Relaxed structures from a DFT study of these cases:
- a single Ru adatom on Mo(110)
- a 2-atom Ru cluster on Mo(110)
- a 3-atom Ru cluster on Mo(110)
- a 4-atom Ru cluster on Mo(110)
- a 5-atom Ru cluster on Mo(110)
- a 6-atom Ru cluster on Mo(110)

They can include metastable forms and reference structures, such as a clean host or a free molecule. Learned potentials proposed many of the starting structures, and made any amorphous part.

A slab (Mo96Ru5), relaxed in r2SCAN+rVV10 with the first 48 atoms held:
101
Lattice="10.8887 -7.6995 0 7.2591 10.266 0 0 0 25.2" pbc="T T F"
Mo 7.259 -5.133 2
Mo 9.981 -5.133 2
Mo 3.63 -2.566 2
Mo 6.352 -2.566 2
Mo 9.074 -2.566 2
Mo 11.796 -2.566 2
Mo 0 0 2
Mo 2.722 0 2
Mo 5.444 0 2
Mo 8.166 0 2
Mo 10.889 0 2
Mo 13.611 0 2
Mo 1.815 2.566 2
Mo 4.537 2.566 2
Mo 7.259 2.566 2
Mo 9.981 2.566 2
Mo 12.704 2.566 2
Mo 15.426 2.566 2
Mo 3.63 5.133 2
Mo 6.352 5.133 2
Mo 9.074 5.133 2
Mo 11.796 5.133 2
Mo 5.444 7.7 2
Mo 8.166 7.7 2
Mo 9.074 -6.416 4.223
Mo 5.444 -3.85 4.223
Mo 8.166 -3.85 4.223
Mo 10.889 -3.85 4.223
Mo 1.815 -1.283 4.223
Mo 4.537 -1.283 4.223
Mo 7.259 -1.283 4.223
Mo 9.981 -1.283 4.223
Mo 12.704 -1.283 4.223
Mo 0.907 1.283 4.223
Mo 3.63 1.283 4.223
Mo 6.352 1.283 4.223
Mo 9.074 1.283 4.223
Mo 11.796 1.283 4.223
Mo 14.518 1.283 4.223
Mo 2.722 3.85 4.223
Mo 5.444 3.85 4.223
Mo 8.166 3.85 4.223
Mo 10.889 3.85 4.223
Mo 13.611 3.85 4.223
Mo 4.537 6.416 4.223
Mo 7.259 6.416 4.223
Mo 9.981 6.416 4.223
Mo 6.352 8.983 4.223
Mo 6.321 -2.591 6.424
Mo 9.04 -2.583 6.426
Mo 11.765 -2.575 6.428
Mo 14.489 -2.578 6.437
Mo 0.034 0.017 6.425
Mo 2.753 0.025 6.425
Mo 10.01 2.583 6.439
Mo 12.733 2.579 6.436
Mo 15.457 2.576 6.428
Mo 6.323 5.116 6.439
Mo 9.981 -5.132 6.453
Mo 5.463 -0.011 6.462
Mo 8.171 -0.003 6.456
Mo 10.892 0 6.473
Mo 13.611 0 6.478
Mo 16.331 0 6.473
Mo 1.818 2.572 6.458
Mo 4.545 2.563 6.463
Mo 7.271 2.567 6.463
Mo 9.062 5.132 6.462
Mo 11.788 5.136 6.463
Mo 14.515 5.128 6.457
Mo 8.161 7.702 6.456
Mo 10.87 7.71 6.462
Mo 9.095 -6.426 8.575
Mo 8.158 -3.855 8.575
Mo 5.425 -3.836 8.578
Mo 10.867 -3.838 8.575
Mo 13.605 -3.837 8.572
Mo 4.535 -1.284 8.601
Mo 7.247 -1.322 8.647
Mo 1.823 -1.246 8.648
Mo 0.915 1.289 8.575
Mo 3.648 1.268 8.578
Mo 5.45 3.847 8.589
Mo 8.166 3.849 8.608
Mo 13.617 3.84 8.572
Mo 10.882 3.852 8.588
Mo 9.945 -1.333 8.675
Mo 12.651 -1.328 8.693
Mo 15.366 -1.331 8.687
Mo 6.396 1.295 8.675
Mo 9.114 1.325 8.673
Mo 11.856 1.331 8.687
Mo 14.567 1.33 8.691
Mo 17.273 1.332 8.675
Mo 7.219 6.371 8.672
Mo 9.938 6.402 8.674
Ru 7.931 0.033 10.436
Ru 10.749 0.049 10.421
Ru 13.63 -0.003 10.44
Ru 5.613 7.646 10.422
Ru 8.416 7.656 10.438

A slab (Mo96Ru5, net moment 0.7 μB), relaxed in r2SCAN+rVV10 with the first 48 atoms held:
101
Lattice="10.8887 -7.6995 0 7.2591 10.266 0 0 0 25.2" pbc="T T F"
Mo 7.259 -5.133 2
Mo 9.981 -5.133 2
Mo 3.63 -2.566 2
Mo 6.352 -2.566 2
Mo 9.074 -2.566 2
Mo 11.796 -2.566 2
Mo 0 0 2
Mo 2.722 0 2
Mo 5.444 0 2
Mo 8.166 0 2
Mo 10.889 0 2
Mo 13.611 0 2
Mo 1.815 2.566 2
Mo 4.537 2.566 2
Mo 7.259 2.566 2
Mo 9.981 2.566 2
Mo 12.704 2.566 2
Mo 15.426 2.566 2
Mo 3.63 5.133 2
Mo 6.352 5.133 2
Mo 9.074 5.133 2
Mo 11.796 5.133 2
Mo 5.444 7.7 2
Mo 8.166 7.7 2
Mo 9.074 -6.416 4.223
Mo 5.444 -3.85 4.223
Mo 8.166 -3.85 4.223
Mo 10.889 -3.85 4.223
Mo 1.815 -1.283 4.223
Mo 4.537 -1.283 4.223
Mo 7.259 -1.283 4.223
Mo 9.981 -1.283 4.223
Mo 12.704 -1.283 4.223
Mo 0.907 1.283 4.223
Mo 3.63 1.283 4.223
Mo 6.352 1.283 4.223
Mo 9.074 1.283 4.223
Mo 11.796 1.283 4.223
Mo 14.518 1.283 4.223
Mo 2.722 3.85 4.223
Mo 5.444 3.85 4.223
Mo 8.166 3.85 4.223
Mo 10.889 3.85 4.223
Mo 13.611 3.85 4.223
Mo 4.537 6.416 4.223
Mo 7.259 6.416 4.223
Mo 9.981 6.416 4.223
Mo 6.352 8.983 4.223
Mo 9.972 -5.152 6.431
Mo 3.624 -2.561 6.449
Mo 6.336 -2.581 6.431
Mo 9.06 -2.586 6.426
Mo 0.007 -0.003 6.449
Mo 10.902 0.019 6.426
Mo 13.626 0.015 6.431
Mo 9.99 2.586 6.431
Mo 12.714 2.582 6.44
Mo 15.439 2.558 6.447
Mo 9.067 5.136 6.449
Mo 11.783 5.142 6.447
Mo 14.507 5.117 6.44
Mo 5.45 7.694 6.449
Mo 8.167 7.7 6.444
Mo 12.698 -5.126 6.465
Mo 11.792 -2.564 6.471
Mo 14.509 -2.563 6.465
Mo 2.727 0.007 6.455
Mo 5.453 -0.003 6.465
Mo 8.171 -0.003 6.472
Mo 4.537 2.567 6.49
Mo 7.265 2.559 6.465
Mo 6.347 5.126 6.455
Mo 13.611 3.849 8.549
Mo 8.108 -3.932 8.587
Mo 1.822 -1.273 8.575
Mo 4.527 -1.274 8.6
Mo 0.919 1.277 8.6
Mo 3.644 1.304 8.59
Mo 14.548 1.272 8.583
Mo 11.854 1.365 8.586
Mo 5.43 3.83 8.59
Mo 16.354 3.825 8.582
Mo 8.154 3.856 8.6
Mo 10.868 3.874 8.582
Mo 4.547 6.407 8.6
Mo 7.252 6.407 8.575
Mo 9.965 6.427 8.587
Mo 12.673 6.428 8.582
Mo 6.367 8.971 8.587
Mo 10.855 -3.941 8.659
Mo 13.523 -3.788 8.709
Mo 7.184 -1.346 8.659
Mo 9.982 -1.282 8.718
Mo 12.779 -1.22 8.66
Mo 6.439 1.221 8.709
Mo 9.108 1.375 8.66
Ru 8.956 -2.733 10.533
Ru 11.479 -2.343 10.508
Ru 8.483 -0.224 10.508
Ru 11.008 0.168 10.539
Ru 9.984 -1.279 12.246

A slab (Mo96Ru5), relaxed in RPBE with the first 48 atoms held:
101
Lattice="10.9981 -7.7769 0 7.3321 10.3691 0 0 0 25.4533" pbc="T T F"
Mo 7.332 -5.185 2.02
Mo 10.081 -5.185 2.02
Mo 3.667 -2.592 2.02
Mo 6.416 -2.592 2.02
Mo 9.165 -2.592 2.02
Mo 11.915 -2.592 2.02
Mo 0 0 2.02
Mo 2.749 0 2.02
Mo 5.499 0 2.02
Mo 8.248 0 2.02
Mo 10.998 0 2.02
Mo 13.748 0 2.02
Mo 1.833 2.592 2.02
Mo 4.583 2.592 2.02
Mo 7.332 2.592 2.02
Mo 10.081 2.592 2.02
Mo 12.832 2.592 2.02
Mo 15.581 2.592 2.02
Mo 3.667 5.185 2.02
Mo 6.416 5.185 2.02
Mo 9.165 5.185 2.02
Mo 11.915 5.185 2.02
Mo 5.499 7.777 2.02
Mo 8.248 7.777 2.02
Mo 9.165 -6.481 4.265
Mo 5.499 -3.889 4.265
Mo 8.248 -3.889 4.265
Mo 10.998 -3.889 4.265
Mo 1.833 -1.296 4.265
Mo 4.583 -1.296 4.265
Mo 7.332 -1.296 4.265
Mo 10.081 -1.296 4.265
Mo 12.832 -1.296 4.265
Mo 0.916 1.296 4.265
Mo 3.667 1.296 4.265
Mo 6.416 1.296 4.265
Mo 9.165 1.296 4.265
Mo 11.915 1.296 4.265
Mo 14.664 1.296 4.265
Mo 2.749 3.889 4.265
Mo 5.499 3.889 4.265
Mo 8.248 3.889 4.265
Mo 10.998 3.889 4.265
Mo 13.748 3.889 4.265
Mo 4.583 6.48 4.265
Mo 7.332 6.48 4.265
Mo 10.081 6.48 4.265
Mo 6.416 9.073 4.265
Mo 10.082 -5.184 6.516
Mo 6.383 -2.618 6.486
Mo 9.128 -2.609 6.488
Mo 11.88 -2.6 6.492
Mo 14.631 -2.603 6.501
Mo 0.037 0.017 6.488
Mo 2.781 0.026 6.486
Mo 5.52 -0.011 6.528
Mo 8.254 -0.003 6.526
Mo 11.001 0.001 6.544
Mo 13.748 0 6.55
Mo 16.494 -0.001 6.544
Mo 1.836 2.599 6.521
Mo 4.592 2.589 6.527
Mo 7.347 2.592 6.528
Mo 10.114 2.608 6.502
Mo 12.864 2.604 6.5
Mo 15.616 2.6 6.492
Mo 6.383 5.169 6.503
Mo 9.15 5.185 6.527
Mo 11.905 5.188 6.526
Mo 14.661 5.179 6.521
Mo 8.243 7.779 6.525
Mo 10.976 7.788 6.527
Mo 9.188 -6.493 8.649
Mo 8.239 -3.892 8.647
Mo 10.975 -3.874 8.649
Mo 13.74 -3.873 8.646
Mo 0.925 1.299 8.648
Mo 3.683 1.28 8.65
Mo 13.755 3.875 8.646
Mo 5.481 -3.874 8.65
Mo 1.843 -1.259 8.736
Mo 4.582 -1.297 8.677
Mo 7.318 -1.334 8.737
Mo 5.505 3.887 8.661
Mo 8.248 3.888 8.68
Mo 10.992 3.889 8.661
Mo 10.041 -1.346 8.766
Mo 12.773 -1.342 8.782
Mo 15.518 -1.343 8.778
Mo 6.462 1.309 8.755
Mo 9.209 1.338 8.763
Mo 11.977 1.344 8.777
Mo 14.718 1.342 8.781
Mo 7.289 6.437 8.762
Mo 10.039 6.464 8.754
Mo 6.453 9.123 8.766
Ru 7.997 0.042 10.549
Ru 10.851 0.049 10.535
Ru 5.668 7.726 10.536
Ru 8.522 7.723 10.549
Ru 13.76 -0.002 10.551

A slab (Mo96Ru5), relaxed in PBEsol with the first 48 atoms held:
101
Lattice="10.8412 -7.6659 0 7.2275 10.2212 0 0 0 25.0901" pbc="T T F"
Mo 7.227 -5.111 1.991
Mo 9.938 -5.111 1.991
Mo 3.614 -2.555 1.991
Mo 6.324 -2.555 1.991
Mo 9.034 -2.555 1.991
Mo 11.745 -2.555 1.991
Mo 0 0 1.991
Mo 2.71 0 1.991
Mo 5.42 0 1.991
Mo 8.13 0 1.991
Mo 10.841 0 1.991
Mo 13.552 0 1.991
Mo 1.807 2.555 1.991
Mo 4.517 2.555 1.991
Mo 7.227 2.555 1.991
Mo 9.937 2.555 1.991
Mo 12.649 2.555 1.991
Mo 15.359 2.555 1.991
Mo 3.614 5.111 1.991
Mo 6.324 5.111 1.991
Mo 9.035 5.111 1.991
Mo 11.745 5.111 1.991
Mo 5.42 7.666 1.991
Mo 8.13 7.666 1.991
Mo 9.034 -6.388 4.205
Mo 5.42 -3.833 4.205
Mo 8.13 -3.833 4.205
Mo 10.841 -3.833 4.205
Mo 1.807 -1.277 4.205
Mo 4.517 -1.277 4.205
Mo 7.227 -1.278 4.205
Mo 9.938 -1.278 4.205
Mo 12.649 -1.277 4.205
Mo 0.903 1.277 4.205
Mo 3.614 1.277 4.205
Mo 6.324 1.277 4.205
Mo 9.034 1.277 4.205
Mo 11.745 1.277 4.205
Mo 14.455 1.277 4.205
Mo 2.71 3.833 4.205
Mo 5.42 3.833 4.205
Mo 8.13 3.833 4.205
Mo 10.841 3.833 4.205
Mo 13.552 3.833 4.205
Mo 4.517 6.388 4.205
Mo 7.227 6.388 4.205
Mo 9.938 6.388 4.205
Mo 6.324 8.944 4.205
Mo 9.937 -5.112 6.419
Mo 6.294 -2.579 6.394
Mo 9.001 -2.572 6.392
Mo 11.713 -2.563 6.397
Mo 14.424 -2.567 6.404
Mo 0.033 0.015 6.394
Mo 2.741 0.023 6.394
Mo 5.441 -0.009 6.429
Mo 8.136 -0.002 6.426
Mo 10.844 0.001 6.444
Mo 13.552 0 6.45
Mo 16.259 -0.001 6.444
Mo 1.811 2.56 6.424
Mo 4.526 2.552 6.43
Mo 7.241 2.556 6.431
Mo 9.967 2.572 6.407
Mo 12.679 2.566 6.406
Mo 15.389 2.562 6.397
Mo 6.294 5.095 6.407
Mo 9.02 5.111 6.432
Mo 11.734 5.115 6.432
Mo 14.451 5.105 6.424
Mo 8.127 7.668 6.428
Mo 10.822 7.675 6.429
Mo 9.056 -6.397 8.53
Mo 5.402 -3.819 8.53
Mo 8.123 -3.843 8.529
Mo 10.819 -3.827 8.529
Mo 13.544 -3.827 8.529
Mo 0.913 1.288 8.528
Mo 3.635 1.265 8.533
Mo 5.425 3.826 8.544
Mo 10.835 3.84 8.543
Mo 13.56 3.823 8.528
Mo 4.517 -1.276 8.56
Mo 7.206 -1.324 8.602
Mo 9.882 -1.332 8.631
Mo 12.573 -1.331 8.648
Mo 15.273 -1.334 8.641
Mo 1.837 -1.231 8.604
Mo 6.375 1.287 8.63
Mo 9.09 1.328 8.625
Mo 11.827 1.333 8.643
Mo 14.534 1.327 8.649
Mo 8.132 3.835 8.566
Mo 7.17 6.342 8.627
Mo 9.885 6.386 8.631
Mo 6.386 9.001 8.63
Ru 7.908 0.044 10.38
Ru 10.69 0.05 10.364
Ru 13.531 0.004 10.384
Ru 5.532 7.621 10.361
Ru 8.323 7.641 10.38

A slab (Mo96Ru5), relaxed in RPBE with the first 48 atoms held:
101
Lattice="10.9981 -7.7769 0 7.3321 10.3691 0 0 0 25.4533" pbc="T T F"
Mo 7.332 -5.185 2.02
Mo 10.081 -5.185 2.02
Mo 3.667 -2.592 2.02
Mo 6.416 -2.592 2.02
Mo 9.165 -2.592 2.02
Mo 11.915 -2.592 2.02
Mo 0 0 2.02
Mo 2.749 0 2.02
Mo 5.499 0 2.02
Mo 8.248 0 2.02
Mo 10.998 0 2.02
Mo 13.748 0 2.02
Mo 1.833 2.592 2.02
Mo 4.583 2.592 2.02
Mo 7.332 2.592 2.02
Mo 10.081 2.592 2.02
Mo 12.832 2.592 2.02
Mo 15.581 2.592 2.02
Mo 3.667 5.185 2.02
Mo 6.416 5.185 2.02
Mo 9.165 5.185 2.02
Mo 11.915 5.185 2.02
Mo 5.499 7.777 2.02
Mo 8.248 7.777 2.02
Mo 9.165 -6.481 4.265
Mo 5.499 -3.889 4.265
Mo 8.248 -3.889 4.265
Mo 10.998 -3.889 4.265
Mo 1.833 -1.296 4.265
Mo 4.583 -1.296 4.265
Mo 7.332 -1.296 4.265
Mo 10.081 -1.296 4.265
Mo 12.832 -1.296 4.265
Mo 0.916 1.296 4.265
Mo 3.667 1.296 4.265
Mo 6.416 1.296 4.265
Mo 9.165 1.296 4.265
Mo 11.915 1.296 4.265
Mo 14.664 1.296 4.265
Mo 2.749 3.889 4.265
Mo 5.499 3.889 4.265
Mo 8.248 3.889 4.265
Mo 10.998 3.889 4.265
Mo 13.748 3.889 4.265
Mo 4.583 6.48 4.265
Mo 7.332 6.48 4.265
Mo 10.081 6.48 4.265
Mo 6.416 9.073 4.265
Mo 10.07 -5.204 6.493
Mo 12.823 -5.175 6.531
Mo 3.661 -2.586 6.514
Mo 6.4 -2.609 6.493
Mo 9.151 -2.613 6.491
Mo 11.907 -2.587 6.538
Mo 14.652 -2.588 6.531
Mo 0.008 -0.002 6.514
Mo 2.756 0.009 6.52
Mo 5.511 -0.004 6.532
Mo 8.256 -0.005 6.538
Mo 11.013 0.02 6.491
Mo 13.763 0.017 6.494
Mo 7.34 2.583 6.531
Mo 10.093 2.612 6.493
Mo 12.842 2.608 6.502
Mo 15.593 2.583 6.511
Mo 6.409 5.176 6.52
Mo 9.157 5.187 6.514
Mo 11.902 5.194 6.511
Mo 14.653 5.169 6.502
Mo 5.504 7.77 6.514
Mo 8.249 7.777 6.508
Mo 4.583 2.592 6.556
Mo 13.748 3.888 8.624
Mo 8.188 -3.974 8.672
Mo 10.955 -3.983 8.746
Mo 7.257 -1.368 8.747
Mo 1.839 -1.288 8.652
Mo 4.572 -1.289 8.676
Mo 12.906 -1.224 8.747
Mo 0.927 1.289 8.676
Mo 3.681 1.317 8.665
Mo 14.694 1.286 8.659
Mo 9.208 1.39 8.747
Mo 11.975 1.382 8.672
Mo 5.484 3.868 8.665
Mo 8.238 3.896 8.676
Mo 10.979 3.913 8.659
Mo 16.517 3.863 8.659
Mo 4.593 6.474 8.676
Mo 7.326 6.472 8.652
Mo 10.066 6.492 8.664
Mo 12.801 6.491 8.659
Mo 6.432 9.062 8.664
Mo 13.653 -3.821 8.787
Mo 10.081 -1.296 8.819
Mo 6.51 1.229 8.787
Ru 11.594 -2.366 10.609
Ru 8.569 -0.227 10.609
Ru 9.044 -2.764 10.652
Ru 11.12 0.172 10.652
Ru 10.081 -1.297 12.383

A slab (Mo96Ru5), relaxed in PBEsol with the first 48 atoms held:
101
Lattice="10.8412 -7.6659 0 7.2275 10.2212 0 0 0 25.0901" pbc="T T F"
Mo 7.227 -5.111 1.991
Mo 9.938 -5.111 1.991
Mo 3.614 -2.555 1.991
Mo 6.324 -2.555 1.991
Mo 9.034 -2.555 1.991
Mo 11.745 -2.555 1.991
Mo 0 0 1.991
Mo 2.71 0 1.991
Mo 5.42 0 1.991
Mo 8.13 0 1.991
Mo 10.841 0 1.991
Mo 13.552 0 1.991
Mo 1.807 2.555 1.991
Mo 4.517 2.555 1.991
Mo 7.227 2.555 1.991
Mo 9.937 2.555 1.991
Mo 12.649 2.555 1.991
Mo 15.359 2.555 1.991
Mo 3.614 5.111 1.991
Mo 6.324 5.111 1.991
Mo 9.035 5.111 1.991
Mo 11.745 5.111 1.991
Mo 5.42 7.666 1.991
Mo 8.13 7.666 1.991
Mo 9.034 -6.388 4.205
Mo 5.42 -3.833 4.205
Mo 8.13 -3.833 4.205
Mo 10.841 -3.833 4.205
Mo 1.807 -1.277 4.205
Mo 4.517 -1.277 4.205
Mo 7.227 -1.278 4.205
Mo 9.938 -1.278 4.205
Mo 12.649 -1.277 4.205
Mo 0.903 1.277 4.205
Mo 3.614 1.277 4.205
Mo 6.324 1.277 4.205
Mo 9.034 1.277 4.205
Mo 11.745 1.277 4.205
Mo 14.455 1.277 4.205
Mo 2.71 3.833 4.205
Mo 5.42 3.833 4.205
Mo 8.13 3.833 4.205
Mo 10.841 3.833 4.205
Mo 13.552 3.833 4.205
Mo 4.517 6.388 4.205
Mo 7.227 6.388 4.205
Mo 9.938 6.388 4.205
Mo 6.324 8.944 4.205
Mo 9.929 -5.13 6.398
Mo 12.643 -5.101 6.435
Mo 6.309 -2.57 6.398
Mo 9.021 -2.575 6.395
Mo 11.739 -2.551 6.442
Mo 14.444 -2.554 6.435
Mo 3.609 -2.548 6.417
Mo 0.009 -0.002 6.418
Mo 2.717 0.009 6.422
Mo 5.431 -0.001 6.435
Mo 8.136 -0.004 6.442
Mo 10.855 0.019 6.395
Mo 13.567 0.014 6.398
Mo 7.232 2.546 6.435
Mo 15.371 2.546 6.416
Mo 9.946 2.574 6.398
Mo 12.658 2.569 6.408
Mo 6.317 5.102 6.422
Mo 9.026 5.112 6.417
Mo 11.732 5.12 6.416
Mo 14.445 5.097 6.409
Mo 5.425 7.659 6.417
Mo 8.131 7.666 6.411
Mo 4.517 2.555 6.455
Mo 8.066 -3.925 8.545
Mo 1.813 -1.268 8.53
Mo 3.63 1.3 8.543
Mo 14.49 1.269 8.54
Mo 11.81 1.37 8.545
Mo 5.405 3.811 8.543
Mo 13.552 3.833 8.507
Mo 16.282 3.803 8.54
Mo 10.821 3.863 8.54
Mo 7.221 6.379 8.53
Mo 9.923 6.399 8.542
Mo 12.613 6.398 8.54
Mo 6.34 8.933 8.542
Mo 10.791 -3.936 8.617
Mo 7.147 -1.36 8.617
Mo 4.5 -1.271 8.554
Mo 12.728 -1.196 8.617
Mo 0.916 1.264 8.554
Mo 9.085 1.38 8.617
Mo 8.119 3.847 8.554
Mo 4.535 6.381 8.554
Mo 13.459 -3.768 8.661
Mo 9.938 -1.278 8.674
Mo 6.417 1.212 8.661
Ru 11.425 -2.33 10.438
Ru 8.45 -0.226 10.438
Ru 8.916 -2.723 10.487
Ru 10.959 0.167 10.487
Ru 9.937 -1.279 12.178

A slab (Mo96Ru6), relaxed in r2SCAN+rVV10 with the first 48 atoms held:
102
Lattice="10.8887 -7.6995 0 7.2591 10.266 0 0 0 25.2" pbc="T T F"
Mo 7.259 -5.133 2
Mo 9.981 -5.133 2
Mo 3.63 -2.566 2
Mo 6.352 -2.566 2
Mo 9.074 -2.566 2
Mo 11.796 -2.566 2
Mo 0 0 2
Mo 2.722 0 2
Mo 5.444 0 2
Mo 8.166 0 2
Mo 10.889 0 2
Mo 13.611 0 2
Mo 1.815 2.566 2
Mo 4.537 2.566 2
Mo 7.259 2.566 2
Mo 9.981 2.566 2
Mo 12.704 2.566 2
Mo 15.426 2.566 2
Mo 3.63 5.133 2
Mo 6.352 5.133 2
Mo 9.074 5.133 2
Mo 11.796 5.133 2
Mo 5.444 7.7 2
Mo 8.166 7.7 2
Mo 9.074 -6.416 4.223
Mo 5.444 -3.85 4.223
Mo 8.166 -3.85 4.223
Mo 10.889 -3.85 4.223
Mo 1.815 -1.283 4.223
Mo 4.537 -1.283 4.223
Mo 7.259 -1.283 4.223
Mo 9.981 -1.283 4.223
Mo 12.704 -1.283 4.223
Mo 0.907 1.283 4.223
Mo 3.63 1.283 4.223
Mo 6.352 1.283 4.223
Mo 9.074 1.283 4.223
Mo 11.796 1.283 4.223
Mo 14.518 1.283 4.223
Mo 2.722 3.85 4.223
Mo 5.444 3.85 4.223
Mo 8.166 3.85 4.223
Mo 10.889 3.85 4.223
Mo 13.611 3.85 4.223
Mo 4.537 6.416 4.223
Mo 7.259 6.416 4.223
Mo 9.981 6.416 4.223
Mo 6.352 8.983 4.223
Mo 7.287 -5.119 6.439
Mo 10.011 -5.121 6.439
Mo 6.324 -2.58 6.438
Mo 10.853 -0.013 6.429
Mo 13.57 -0.022 6.428
Mo 16.299 -0.012 6.429
Mo 1.846 2.576 6.436
Mo 4.571 2.579 6.429
Mo 7.3 2.589 6.427
Mo 10.017 2.58 6.428
Mo 8.134 7.69 6.437
Mo 10.859 7.688 6.439
Mo 9.061 -2.568 6.463
Mo 11.791 -2.569 6.462
Mo 0.001 0.002 6.477
Mo 2.72 -0.001 6.477
Mo 5.44 0.005 6.469
Mo 8.155 -0.001 6.46
Mo 12.714 2.568 6.461
Mo 15.429 2.562 6.47
Mo 3.628 5.131 6.457
Mo 6.353 5.135 6.457
Mo 9.079 5.136 6.462
Mo 11.809 5.135 6.463
Mo 8.17 -3.859 8.587
Mo 10.888 -3.855 8.587
Mo 5.441 -3.841 8.586
Mo 12.684 -1.292 8.585
Mo 15.411 -1.279 8.576
Mo 11.788 1.247 8.649
Mo 9.082 1.321 8.648
Mo 2.736 3.833 8.577
Mo 5.458 3.847 8.575
Mo 8.186 3.86 8.584
Mo 7.245 6.433 8.576
Mo 9.983 6.421 8.587
Mo 9.13 -6.373 8.687
Mo 4.48 -1.326 8.686
Mo 7.223 -1.327 8.67
Mo 9.947 -1.296 8.665
Mo 14.501 1.23 8.674
Mo 17.206 1.239 8.69
Mo 0.969 1.323 8.696
Mo 3.664 1.328 8.691
Mo 6.369 1.338 8.669
Mo 10.924 3.862 8.664
Mo 13.646 3.892 8.671
Mo 9.012 8.945 8.696
Ru 8.452 -0.079 10.436
Ru 2.82 -0.04 10.45
Ru 5.66 -0.034 10.426
Ru 12.421 2.639 10.438
Ru 15.212 2.605 10.431
Ru 18.063 2.602 10.448

A slab (Mo96Ru6, net moment 1.8 μB), relaxed in r2SCAN+rVV10 with the first 48 atoms held:
102
Lattice="10.8887 -7.6995 0 7.2591 10.266 0 0 0 25.2" pbc="T T F"
Mo 7.259 -5.133 2
Mo 9.981 -5.133 2
Mo 3.63 -2.566 2
Mo 6.352 -2.566 2
Mo 9.074 -2.566 2
Mo 11.796 -2.566 2
Mo 0 0 2
Mo 2.722 0 2
Mo 5.444 0 2
Mo 8.166 0 2
Mo 10.889 0 2
Mo 13.611 0 2
Mo 1.815 2.566 2
Mo 4.537 2.566 2
Mo 7.259 2.566 2
Mo 9.981 2.566 2
Mo 12.704 2.566 2
Mo 15.426 2.566 2
Mo 3.63 5.133 2
Mo 6.352 5.133 2
Mo 9.074 5.133 2
Mo 11.796 5.133 2
Mo 5.444 7.7 2
Mo 8.166 7.7 2
Mo 9.074 -6.416 4.223
Mo 5.444 -3.85 4.223
Mo 8.166 -3.85 4.223
Mo 10.889 -3.85 4.223
Mo 1.815 -1.283 4.223
Mo 4.537 -1.283 4.223
Mo 7.259 -1.283 4.223
Mo 9.981 -1.283 4.223
Mo 12.704 -1.283 4.223
Mo 0.907 1.283 4.223
Mo 3.63 1.283 4.223
Mo 6.352 1.283 4.223
Mo 9.074 1.283 4.223
Mo 11.796 1.283 4.223
Mo 14.518 1.283 4.223
Mo 2.722 3.85 4.223
Mo 5.444 3.85 4.223
Mo 8.166 3.85 4.223
Mo 10.889 3.85 4.223
Mo 13.611 3.85 4.223
Mo 4.537 6.416 4.223
Mo 7.259 6.416 4.223
Mo 9.981 6.416 4.223
Mo 6.352 8.983 4.223
Mo 12.703 -5.115 6.431
Mo 3.645 -2.552 6.42
Mo 6.369 -2.556 6.435
Mo 11.794 -2.562 6.446
Mo 14.513 -2.564 6.447
Mo 2.731 0.03 6.426
Mo 5.46 0.015 6.433
Mo 8.18 -0.01 6.446
Mo 10.892 -0.003 6.446
Mo 4.527 2.577 6.449
Mo 7.252 2.553 6.437
Mo 9.973 2.553 6.432
Mo 6.336 5.117 6.43
Mo 9.057 5.12 6.43
Mo 5.441 7.679 6.432
Mo 9.984 -5.144 6.467
Mo 9.079 -2.579 6.452
Mo 13.606 0.007 6.455
Mo 12.698 2.575 6.464
Mo 15.423 2.56 6.489
Mo 11.787 5.139 6.48
Mo 14.515 5.129 6.469
Mo 8.167 7.7 6.484
Mo 7.265 10.259 6.473
Mo 6.37 1.282 8.549
Mo 8.175 -3.882 8.602
Mo 10.889 -3.859 8.594
Mo 13.584 -3.838 8.578
Mo 7.294 -1.299 8.591
Mo 9.976 -1.296 8.587
Mo 12.71 -1.277 8.577
Mo 15.415 -1.276 8.579
Mo 4.61 -1.197 8.581
Mo 3.621 1.32 8.576
Mo 9.097 1.254 8.579
Mo 11.789 1.279 8.598
Mo 14.512 1.3 8.592
Mo 8.111 3.764 8.591
Mo 5.418 3.861 8.582
Mo 11.796 -6.378 8.67
Mo 5.51 -3.806 8.673
Mo 1.927 -1.165 8.656
Mo 10.855 3.76 8.666
Mo 16.323 3.818 8.659
Mo 13.542 3.9 8.705
Mo 7.176 6.358 8.665
Mo 9.953 6.439 8.732
Mo 6.353 8.926 8.716
Ru 7.445 10.081 10.449
Ru 3.751 -2.381 10.52
Ru 8.894 4.992 10.517
Ru 11.444 5.359 10.516
Ru 8.464 7.563 10.571
Ru 9.922 6.449 12.228
